Relaxed crystal structures

CrSO4·3H2O (Cc), relaxed in r2SCAN+U:
{"group": "Cc", "cell": {"a": 5.629, "b": 13.271, "c": 7.485, "beta": 95.21}, "sites": [["Cr", "4a", 0, 0.134, 0], ["H", "4a", 0.0863, 0.1051, 0.3567], ["H", "4a", 0.0501, 0.3349, 0.5352], ["H", "4a", 0.1855, 0.3092, 0.7253], ["H", "4a", 0.2341, 0.1977, 0.2926], ["H", "4a", 0.3654, 0.0812, 0.7924], ["H", "4a", 0.3894, 0.0252, 0.9793], ["S", "4a", 0.2387, 0.3832, 0.0808], ["O", "4a", 0.021, 0.4406, 0.1118], ["O", "4a", 0.1685, 0.1321, 0.2562], ["O", "4a", 0.1829, 0.3005, 0.9518], ["O", "4a", 0.1996, 0.3091, 0.595], ["O", "4a", 0.3207, 0.0859, 0.9165], ["O", "4a", 0.3313, 0.3351, 0.2544], ["O", "4a", 0.4208, 0.4506, 0.0158]]}

Tm3CrO6 (R-3), relaxed in r2SCAN+U:
{"group": "R-3", "cell": {"a": 9.183, "c": 10.52}, "sites": [["Tm", "18f", 0.0428, 0.2675, 0.2022], ["Cr", "3a", 0, 0, 0], ["Cr", "3b", 0, 0, 0.5], ["O", "18f", 0.0282, 0.185, 0.8844], ["O", "18f", 0.0274, 0.2045, 0.4027]]}

KLaCr2O8 (P21/c), relaxed in r2SCAN+U:
{"group": "P2_1/c", "cell": {"a": 8.697, "b": 7.49, "c": 11.054, "beta": 92.62}, "sites": [["K", "4e", 0.0679, 0.1524, 0.3373], ["La", "4e", 0.4399, 0.6635, 0.6551], ["Cr", "4e", 0.2152, 0.6649, 0.4108], ["Cr", "4e", 0.306, 0.1634, 0.6062], ["O", "4e", 0.0832, 0.525, 0.3708], ["O", "4e", 0.124, 0.1324, 0.6054], ["O", "4e", 0.189, 0.7454, 0.0437], ["O", "4e", 0.2351, 0.6815, 0.8052], ["O", "4e", 0.3528, 0.1598, 0.1908], ["O", "4e", 0.3593, 0.1872, 0.4674], ["O", "4e", 0.3828, 0.5617, 0.4375], ["O", "4e", 0.4037, 0.5014, 0.1769]]}

KLaCr2O8 (P21/c), relaxed in r2SCANh:
{"group": "P2_1/c", "cell": {"a": 8.685, "b": 7.475, "c": 11.034, "beta": 92.66}, "sites": [["K", "4e", 0.0677, 0.1521, 0.3377], ["La", "4e", 0.4399, 0.6633, 0.6549], ["Cr", "4e", 0.2153, 0.6646, 0.4105], ["Cr", "4e", 0.3064, 0.1633, 0.6064], ["O", "4e", 0.084, 0.5252, 0.3707], ["O", "4e", 0.1254, 0.1321, 0.6055], ["O", "4e", 0.1888, 0.746, 0.0427], ["O", "4e", 0.2349, 0.6825, 0.8053], ["O", "4e", 0.3527, 0.1605, 0.1909], ["O", "4e", 0.3595, 0.1872, 0.4682], ["O", "4e", 0.3823, 0.5617, 0.4373], ["O", "4e", 0.4039, 0.5011, 0.1766]]}

Pt2AlCrO8 (Immm), relaxed in r2SCAN+U:
{"group": "Immm", "cell": {"a": 6.046, "b": 6.28, "c": 6.339}, "sites": [["Pt", "4e", 0.249, 0, 0], ["Al", "2c", 0.5, 0.5, 0], ["Cr", "2d", 0.5, 0, 0.5], ["O", "4i", 0, 0, 0.2008], ["O", "4j", 0.5, 0, 0.2001], ["O", "8n", 0.2524, 0.3126, 0]]}

Pt2CrTaO8 (Immm), relaxed in r2SCAN+U:
{"group": "Immm", "cell": {"a": 6.2, "b": 6.482, "c": 6.518}, "sites": [["Pt", "4e", 0.2515, 0, 0], ["Ta", "2c", 0.5, 0.5, 0], ["Cr", "2d", 0.5, 0, 0.5], ["O", "4i", 0, 0, 0.1937], ["O", "4j", 0.5, 0, 0.1947], ["O", "8n", 0.2538, 0.3075, 0]]}

LiScCr2O8 (I-4m2), relaxed in r2SCAN+U:
{"group": "I-4m2", "cell": {"a": 6.799, "c": 5.968}, "sites": [["Li", "2a", 0, 0, 0], ["Sc", "2c", 0, 0.5, 0.25], ["Cr", "2b", 0, 0, 0.5], ["Cr", "2d", 0, 0.5, 0.75], ["O", "8i", 0.1949, 0, 0.6604], ["O", "8i", 0.3129, 0, 0.0763]]}

LiScCr2O8 (C2/m), relaxed in r2SCAN+U:
{"group": "C2/m", "cell": {"a": 8.451, "b": 5.569, "c": 6.414, "beta": 88.47}, "sites": [["Sc", "2a", 0, 0, 0], ["Li", "2c", 0, 0, 0.5], ["Cr", "4i", 0.3575, 0, 0.2515], ["O", "4i", 0.2436, 0, 0.0493], ["O", "4i", 0.251, 0, 0.4583], ["O", "8j", 0.4703, 0.2474, 0.2424]]}
